Relaxed structures from a DFT study of Al on Ge's site at the 30° Shockley partial in Ge (Fd-3m)

They can include metastable forms and reference structures, such as a clean host or a free molecule. Learned potentials proposed many of the starting structures, and made any amorphous part.

The defect in the perfect supercell (AlGe575), relaxed in r2SCAN:
576
Lattice="20.8635 -19.6703 0 20.8635 19.6703 0 0 0 16.0607" pbc="T T T"
Ge 20.863 -17.212 0
Ge 23.18 -16.393 0.001
Ge 16.228 -13.933 0
Ge 23.182 -13.933 0
Ge 18.545 -13.114 0
Ge 25.499 -13.114 0.001
Ge 11.591 -10.655 -0.001
Ge 18.547 -10.654 0
Ge 25.502 -10.655 0
Ge 13.909 -9.836 0
Ge 20.864 -9.836 0
Ge 27.818 -9.835 -0.001
Ge 13.91 -7.376 -0.001
Ge 20.865 -7.376 -0.001
Ge 27.811 -7.374 0.008
Ge 9.272 -6.557 0
Ge 16.227 -6.558 0
Ge 23.182 -6.558 0
Ge 9.273 -4.097 0
Ge 16.229 -4.098 -0.001
Ge 23.185 -4.098 -0.001
Ge 4.634 -3.279 0
Ge 11.59 -3.279 0
Ge 18.547 -3.28 0
Ge 25.504 -3.281 -0.001
Ge 4.636 -0.819 0
Ge 11.591 -0.819 0
Ge 18.547 -0.82 -0.001
Ge 25.503 -0.822 -0.001
Ge 32.45 -0.814 0.008
Ge 39.408 -0.822 -0.001
Ge 6.954 0 0.001
Ge 13.909 0 0
Ge 20.865 -0.001 0
Ge 27.821 -0.003 -0.001
Ge 34.771 -0.002 -0.001
Ge 6.955 2.459 0
Ge 13.909 2.46 -0.001
Ge 20.864 2.459 -0.001
Ge 27.819 2.457 -0.001
Ge 34.773 2.458 0
Ge 9.273 3.28 0.001
Ge 16.227 3.279 0
Ge 23.182 3.278 0
Ge 30.136 3.278 0
Ge 37.09 3.278 0
Ge 9.275 5.739 -0.001
Ge 23.181 5.738 -0.001
Ge 30.136 5.738 -0.001
Ge 11.591 6.566 0
Ge 18.543 6.559 0
Ge 25.499 6.557 0
Ge 32.454 6.556 0
Ge 25.499 9.016 -0.001
Ge 13.918 9.846 0.018
Ge 20.859 9.836 0
Ge 27.816 9.836 0
Ge 27.818 12.295 0
Ge 16.22 13.099 0.018
Ge 23.179 13.113 0
Ge 23.18 15.573 -0.001
Ge 18.535 16.387 -0.001
Ge 20.861 19.668 0.001
Ge 19.703 -16.393 2.008
Ge 19.704 -13.934 2.007
Ge 26.661 -13.932 2.007
Ge 15.068 -13.114 2.008
Ge 22.022 -13.114 2.008
Ge 15.069 -10.654 2.007
Ge 22.023 -10.655 2.008
Ge 28.982 -10.652 2.006
Ge 10.431 -9.836 2.007
Ge 17.386 -9.836 2.008
Ge 24.34 -9.836 2.008
Ge 10.432 -7.376 2.007
Ge 17.387 -7.376 2.007
Ge 24.336 -7.376 2.011
Ge 31.303 -7.37 1.997
Ge 12.749 -6.557 2.007
Ge 19.705 -6.558 2.008
Ge 26.651 -6.559 2.011
Ge 33.633 -6.573 2.005
Ge 5.795 -4.097 2.007
Ge 12.751 -4.097 2.007
Ge 19.707 -4.099 2.007
Ge 26.663 -4.099 2.007
Ge 33.61 -4.107 1.996
Ge 8.112 -3.279 2.008
Ge 15.068 -3.279 2.007
Ge 22.025 -3.28 2.007
Ge 28.984 -3.284 2.002
Ge 35.927 -3.286 2.002
Ge 1.159 -0.82 2.007
Ge 8.114 -0.819 2.008
Ge 15.069 -0.819 2.007
Ge 22.025 -0.82 2.007
Ge 28.979 -0.823 2.007
Ge 35.93 -0.825 2.006
Ge 3.476 0 2.008
Ge 10.431 0 2.008
Ge 17.387 -0.001 2.007
Ge 24.343 -0.002 2.007
Ge 31.294 0.007 2.011
Ge 38.247 -0.003 2.006
Ge 3.478 2.459 2.007
Ge 10.432 2.459 2.008
Ge 17.387 2.459 2.007
Ge 24.342 2.458 2.007
Ge 31.293 2.464 2.01
Ge 38.249 2.457 2.007
Ge 5.795 3.279 2.008
Ge 12.749 3.28 2.008
Ge 19.704 3.279 2.007
Ge 26.66 3.277 2.007
Ge 33.613 3.278 2.008
Ge 12.75 5.739 2.006
Ge 19.703 5.738 2.006
Ge 26.659 5.737 2.007
Ge 33.614 5.737 2.007
Ge 15.072 6.548 2.014
Ge 8.114 6.559 2.007
Ge 22.021 6.557 2.008
Ge 28.976 6.557 2.008
Ge 15.069 9.003 2.009
Ge 22.021 9.017 2.006
Ge 28.977 9.017 2.007
Ge 10.436 9.839 2.002
Ge 17.384 9.836 2.009
Ge 24.339 9.835 2.008
Ge 17.399 12.297 2.009
Ge 24.34 12.295 2.007
Ge 19.712 13.113 2.014
Ge 26.657 13.114 2.007
Ge 19.702 15.573 2.005
Ge 22.02 16.391 2.008
Ge 20.863 -17.212 4.015
Ge 23.181 -16.392 4.016
Ge 16.227 -13.934 4.015
Ge 23.183 -13.933 4.015
Ge 18.544 -13.115 4.015
Ge 25.5 -13.113 4.015
Ge 11.591 -10.654 4.015
Ge 18.546 -10.655 4.015
Ge 25.502 -10.654 4.015
Ge 13.908 -9.835 4.015
Ge 20.863 -9.836 4.016
Ge 27.82 -9.835 4.014
Ge 13.909 -7.376 4.015
Ge 20.861 -7.376 4.016
Ge 27.821 -7.375 4.013
Ge 9.273 -6.557 4.015
Ge 16.226 -6.557 4.015
Ge 23.178 -6.558 4.018
Ge 30.142 -6.561 4.008
Ge 9.273 -4.097 4.015
Ge 16.228 -4.098 4.015
Ge 23.184 -4.098 4.015
Ge 30.139 -4.1 4.013
Ge 37.087 -4.1 4.011
Ge 4.635 -3.278 4.016
Ge 11.59 -3.279 4.015
Ge 18.546 -3.28 4.015
Ge 25.502 -3.28 4.015
Ge 32.459 -3.284 4.008
Ge 4.637 -0.819 4.015
Ge 11.591 -0.819 4.015
Ge 18.547 -0.821 4.014
Ge 25.501 -0.821 4.015
Ge 32.453 -0.823 4.013
Ge 39.407 -0.821 4.014
Ge -0.002 -0.002 4.015
Ge 6.954 0.001 4.016
Ge 13.909 0 4.016
Ge 20.864 -0.001 4.015
Ge 27.82 -0.003 4.015
Ge 34.771 -0.004 4.014
Ge 6.956 2.46 4.015
Ge 13.909 2.46 4.015
Ge 20.864 2.459 4.014
Ge 27.818 2.458 4.015
Ge 34.772 2.457 4.015
Ge 9.273 3.28 4.016
Ge 16.229 3.274 4.018
Ge 23.182 3.278 4.015
Ge 30.134 3.282 4.017
Ge 37.089 3.276 4.015
Ge 9.274 5.74 4.015
Ge 16.23 5.732 4.019
Ge 23.182 5.737 4.014
Ge 30.135 5.74 4.016
Ge 11.592 6.559 4.015
Ge 18.546 6.557 4.016
Ge 25.499 6.556 4.015
Ge 32.453 6.557 4.015
Ge 11.592 9.02 4.012
Ge 18.544 9.017 4.014
Ge 25.499 9.016 4.014
Ge 13.912 9.835 4.014
Ge 20.863 9.835 4.016
Ge 27.817 9.836 4.015
Ge 13.905 12.297 4.02
Ge 20.87 12.295 4.018
Ge 27.819 12.296 4.014
Ge 16.226 13.11 4.014
Ge 23.185 13.113 4.018
Ge 23.181 15.573 4.015
Ge 18.542 16.389 4.014
Ge 19.703 -16.393 6.023
Ge 19.705 -13.934 6.022
Ge 26.661 -13.932 6.023
Ge 15.067 -13.115 6.023
Ge 22.022 -13.114 6.023
Ge 15.068 -10.655 6.022
Ge 22.024 -10.655 6.022
Ge 28.98 -10.652 6.022
Ge 10.431 -9.835 6.023
Ge 17.385 -9.836 6.023
Ge 24.342 -9.835 6.023
Ge 10.432 -7.375 6.022
Ge 17.384 -7.376 6.022
Ge 24.343 -7.376 6.022
Ge 31.296 -7.373 6.022
Ge 12.749 -6.557 6.023
Ge 19.7 -6.558 6.023
Ge 26.662 -6.559 6.023
Ge 33.616 -6.559 6.023
Ge 5.795 -4.097 6.023
Ge 12.75 -4.097 6.023
Ge 19.706 -4.098 6.022
Ge 26.662 -4.099 6.022
Ge 33.611 -4.098 6.022
Ge 8.113 -3.278 6.023
Ge 15.068 -3.279 6.023
Ge 22.024 -3.279 6.023
Ge 28.981 -3.282 6.023
Ge 35.93 -3.283 6.022
Ge 1.158 -0.82 6.023
Ge 8.114 -0.819 6.023
Ge 15.069 -0.819 6.023
Ge 22.024 -0.82 6.022
Ge 28.979 -0.822 6.022
Ge 35.93 -0.823 6.022
Ge 3.476 0 6.023
Ge 10.432 0.001 6.023
Ge 17.388 -0.004 6.023
Ge 24.341 -0.001 6.022
Ge 31.297 -0.003 6.022
Ge 38.247 -0.003 6.023
Ge 3.478 2.459 6.023
Ge 10.433 2.46 6.023
Ge 17.389 2.454 6.023
Ge 24.341 2.459 6.022
Ge 31.295 2.458 6.022
Ge 38.249 2.457 6.022
Ge 5.795 3.279 6.023
Ge 12.75 3.28 6.024
Ge 19.705 3.277 6.023
Ge 26.659 3.278 6.023
Ge 33.612 3.277 6.023
Ge 12.75 5.74 6.023
Ge 19.706 5.737 6.022
Ge 26.658 5.738 6.022
Ge 33.613 5.737 6.022
Ge 8.115 6.559 6.023
Ge 15.069 6.556 6.024
Ge 22.023 6.556 6.023
Ge 28.975 6.56 6.023
Ge 15.066 9.016 6.023
Ge 22.023 9.016 6.022
Ge 28.976 9.019 6.022
Ge 10.435 9.836 6.023
Ge 17.385 9.835 6.023
Ge 24.34 9.835 6.023
Ge 17.385 12.296 6.022
Ge 24.346 12.295 6.022
Ge 19.704 13.113 6.023
Ge 26.662 13.114 6.023
Ge 19.702 15.572 6.022
Ge 22.02 16.391 6.023
Ge 20.863 -17.212 8.03
Ge 23.181 -16.392 8.031
Ge 16.227 -13.934 8.03
Ge 23.183 -13.933 8.03
Ge 18.544 -13.115 8.03
Ge 25.5 -13.113 8.031
Ge 11.591 -10.654 8.03
Ge 18.546 -10.655 8.03
Ge 25.502 -10.653 8.03
Ge 13.908 -9.835 8.03
Ge 20.863 -9.836 8.03
Ge 27.82 -9.834 8.032
Ge 13.909 -7.375 8.03
Ge 20.861 -7.377 8.028
Ge 27.821 -7.374 8.031
Ge 9.273 -6.557 8.031
Ge 16.226 -6.557 8.031
Ge 23.178 -6.558 8.028
Ge 30.142 -6.56 8.037
Ge 9.273 -4.097 8.03
Ge 16.228 -4.097 8.03
Ge 23.184 -4.098 8.029
Ge 30.139 -4.099 8.032
Ge 37.087 -4.099 8.033
Ge 4.635 -3.278 8.03
Ge 11.59 -3.278 8.031
Ge 18.546 -3.28 8.031
Ge 25.502 -3.28 8.031
Ge 32.458 -3.284 8.037
Ge 4.636 -0.819 8.03
Ge 11.591 -0.819 8.03
Ge 18.547 -0.821 8.031
Ge 25.501 -0.82 8.029
Ge 32.453 -0.822 8.03
Ge 39.407 -0.821 8.031
Ge -0.002 -0.001 8.031
Ge 6.954 0 8.031
Ge 13.909 0 8.031
Ge 20.864 -0.001 8.031
Ge 27.819 -0.002 8.031
Ge 34.771 -0.004 8.032
Ge 6.955 2.46 8.03
Ge 13.909 2.46 8.031
Ge 20.864 2.459 8.03
Ge 27.818 2.458 8.029
Ge 34.772 2.457 8.03
Ge 9.273 3.28 8.031
Ge 16.229 3.274 8.029
Ge 23.182 3.278 8.031
Ge 30.134 3.282 8.028
Ge 37.089 3.276 8.03
Ge 9.274 5.74 8.031
Ge 16.23 5.732 8.027
Ge 23.182 5.737 8.031
Ge 30.135 5.741 8.028
Ge 11.592 6.56 8.032
Ge 18.546 6.557 8.03
Ge 25.499 6.557 8.031
Ge 32.453 6.557 8.03
Ge 11.591 9.02 8.033
Ge 18.544 9.017 8.031
Ge 25.499 9.016 8.03
Ge 13.911 9.835 8.032
Ge 20.863 9.835 8.03
Ge 27.817 9.836 8.031
Ge 13.905 12.297 8.025
Ge 20.87 12.295 8.027
Ge 27.819 12.296 8.031
Ge 16.226 13.11 8.032
Ge 23.185 13.113 8.028
Ge 23.181 15.573 8.03
Ge 18.541 16.389 8.031
Ge 19.703 -16.393 10.038
Ge 19.704 -13.934 10.037
Ge 26.661 -13.932 10.038
Ge 15.068 -13.114 10.038
Ge 22.022 -13.114 10.038
Ge 15.069 -10.654 10.037
Ge 22.023 -10.655 10.037
Ge 28.981 -10.651 10.04
Ge 10.431 -9.835 10.038
Ge 17.386 -9.835 10.038
Ge 24.34 -9.836 10.038
Ge 10.432 -7.375 10.038
Ge 17.387 -7.376 10.037
Ge 24.335 -7.376 10.033
Ge 31.302 -7.37 10.048
Ge 12.749 -6.557 10.039
Ge 19.705 -6.558 10.038
Ge 26.65 -6.559 10.034
Ge 33.632 -6.572 10.041
Ge 5.795 -4.097 10.038
Ge 12.75 -4.097 10.038
Ge 19.706 -4.099 10.037
Ge 26.663 -4.099 10.037
Ge 33.609 -4.106 10.048
Ge 8.112 -3.279 10.038
Ge 15.068 -3.279 10.038
Ge 22.024 -3.28 10.038
Ge 28.983 -3.284 10.045
Ge 35.927 -3.285 10.044
Ge 1.159 -0.82 10.038
Ge 8.114 -0.819 10.038
Ge 15.069 -0.819 10.038
Ge 22.025 -0.82 10.037
Ge 28.979 -0.822 10.037
Ge 35.93 -0.824 10.039
Ge 3.476 0 10.038
Ge 10.431 0 10.038
Ge 17.387 -0.001 10.039
Ge 24.343 -0.002 10.038
Ge 31.293 0.008 10.034
Ge 38.246 -0.003 10.039
Ge 3.478 2.459 10.038
Ge 10.432 2.46 10.038
Ge 17.387 2.459 10.038
Ge 24.342 2.458 10.038
Ge 31.293 2.465 10.034
Ge 38.249 2.457 10.037
Ge 5.795 3.279 10.038
Ge 12.749 3.28 10.039
Ge 19.704 3.279 10.038
Ge 26.659 3.277 10.038
Ge 33.613 3.278 10.038
Ge 12.75 5.74 10.04
Ge 19.703 5.738 10.038
Ge 26.659 5.737 10.038
Ge 33.614 5.738 10.037
Ge 15.071 6.55 10.033
Ge 8.114 6.559 10.04
Ge 22.021 6.557 10.038
Ge 28.976 6.557 10.038
Ge 15.069 9.005 10.036
Ge 22.021 9.017 10.038
Ge 28.977 9.017 10.038
Ge 10.436 9.84 10.044
Ge 17.384 9.836 10.037
Ge 24.339 9.835 10.038
Ge 17.398 12.297 10.035
Ge 24.34 12.295 10.038
Ge 19.712 13.113 10.033
Ge 26.657 13.114 10.039
Ge 19.702 15.572 10.039
Ge 22.02 16.391 10.038
Ge 20.863 -17.212 12.045
Ge 23.18 -16.393 12.046
Ge 16.228 -13.933 12.044
Ge 23.182 -13.933 12.045
Ge 18.545 -13.114 12.046
Ge 25.499 -13.114 12.046
Ge 11.591 -10.654 12.045
Ge 18.547 -10.654 12.045
Ge 25.502 -10.654 12.044
Ge 13.909 -9.836 12.046
Ge 20.864 -9.836 12.046
Ge 27.818 -9.834 12.048
Ge 13.91 -7.376 12.045
Ge 20.865 -7.376 12.045
Ge 27.811 -7.373 12.035
Ge 9.272 -6.557 12.046
Ge 16.227 -6.558 12.046
Ge 23.182 -6.558 12.046
Ge 9.272 -4.097 12.046
Ge 16.228 -4.098 12.045
Ge 23.185 -4.098 12.045
Ge 30.149 -4.107 12.047
Ge 4.634 -3.278 12.046
Ge 11.59 -3.278 12.046
Ge 18.546 -3.28 12.046
Ge 25.503 -3.281 12.046
Ge 4.636 -0.819 12.046
Ge 11.591 -0.818 12.046
Ge 18.547 -0.82 12.045
Ge 25.503 -0.822 12.045
Ge 32.449 -0.813 12.035
Ge 39.408 -0.822 12.046
Ge 6.953 0 12.046
Ge 13.909 0.001 12.046
Ge 20.865 -0.001 12.046
Ge 27.821 -0.003 12.046
Ge 34.771 -0.002 12.047
Ge 6.955 2.46 12.046
Ge 13.909 2.461 12.046
Ge 20.864 2.459 12.045
Ge 27.819 2.457 12.045
Ge 34.773 2.457 12.044
Ge 9.273 3.28 12.046
Ge 16.227 3.279 12.047
Ge 23.182 3.278 12.046
Ge 30.136 3.279 12.046
Ge 37.09 3.278 12.045
Ge 9.275 5.74 12.047
Ge 16.226 5.739 12.047
Ge 23.181 5.738 12.045
Ge 30.136 5.738 12.045
Ge 11.591 6.566 12.047
Ge 18.543 6.559 12.046
Ge 25.499 6.557 12.046
Ge 32.454 6.556 12.046
Ge 18.541 9.019 12.047
Ge 25.499 9.017 12.045
Ge 13.918 9.846 12.031
Ge 20.859 9.836 12.046
Ge 27.817 9.836 12.046
Ge 20.861 12.296 12.047
Ge 27.818 12.295 12.045
Ge 16.219 13.099 12.029
Ge 23.179 13.113 12.046
Ge 23.18 15.573 12.046
Ge 18.536 16.387 12.047
Ge 20.861 19.668 12.046
Ge 30.125 -6.572 12.061
Ge 37.083 -4.106 12.053
Ge 32.463 -3.265 12.061
Ge 11.596 9.026 12.054
Ge 13.908 12.296 12.052
Ge 19.707 -16.388 14.053
Ge 19.707 -13.93 14.053
Ge 26.655 -13.939 14.053
Ge 15.068 -13.115 14.053
Ge 22.024 -13.112 14.053
Ge 15.069 -10.655 14.053
Ge 22.026 -10.653 14.053
Ge 28.975 -10.666 14.053
Ge 10.431 -9.836 14.053
Ge 17.387 -9.836 14.053
Ge 24.343 -9.835 14.053
Ge 31.275 -9.824 14.053
Ge 10.432 -7.376 14.053
Ge 17.387 -7.376 14.053
Ge 24.344 -7.375 14.053
Ge 31.301 -7.374 14.052
Ge 12.75 -6.557 14.053
Ge 19.705 -6.558 14.053
Ge 26.661 -6.56 14.053
Al 33.614 -6.557 14.054
Ge 5.795 -4.097 14.053
Ge 12.75 -4.097 14.053
Ge 19.707 -4.098 14.053
Ge 26.666 -4.1 14.052
Ge 33.615 -4.102 14.052
Ge 8.112 -3.278 14.054
Ge 15.068 -3.279 14.053
Ge 22.025 -3.28 14.053
Ge 28.985 -3.285 14.052
Ge 35.914 -3.265 14.053
Ge 1.157 -0.822 14.053
Ge 8.114 -0.819 14.053
Ge 15.069 -0.819 14.053
Ge 22.025 -0.82 14.053
Ge 28.981 -0.824 14.052
Ge 35.942 -0.813 14.052
Ge 3.474 -0.003 14.054
Ge 10.431 0.001 14.054
Ge 17.387 -0.001 14.053
Ge 24.343 -0.002 14.053
Ge 31.298 -0.002 14.053
Ge 38.253 0.008 14.053
Ge 3.475 2.456 14.053
Ge 10.432 2.461 14.053
Ge 17.387 2.459 14.053
Ge 24.342 2.458 14.053
Ge 31.295 2.458 14.052
Ge 38.255 2.465 14.052
Ge 5.791 3.274 14.054
Ge 12.749 3.281 14.054
Ge 19.704 3.279 14.053
Ge 26.66 3.277 14.053
Ge 33.613 3.276 14.053
Ge 12.75 5.742 14.053
Ge 19.703 5.739 14.053
Ge 26.659 5.737 14.053
Ge 33.614 5.736 14.053
Ge 8.106 6.549 14.054
Ge 15.066 6.565 14.054
Ge 22.021 6.558 14.053
Ge 28.976 6.557 14.053
Ge 15.058 9.025 14.054
Ge 22.02 9.017 14.053
Ge 28.977 9.017 14.053
Ge 17.378 9.839 14.054
Ge 24.338 9.835 14.053
Ge 17.374 12.3 14.053
Ge 24.34 12.295 14.053
Ge 19.694 13.111 14.053
Ge 26.658 13.114 14.054
Ge 19.7 15.571 14.053
Ge 22.017 16.39 14.053
Ge 30.126 -6.572 16.046
Ge 32.462 -3.267 16.046
Ge 30.148 -4.107 16.058
Ge 37.082 -4.107 16.051
Ge 16.226 5.739 16.059
Ge 11.596 9.027 16.052
Ge 18.541 9.019 16.059
Ge 13.908 12.296 16.054
Ge 20.861 12.296 16.059
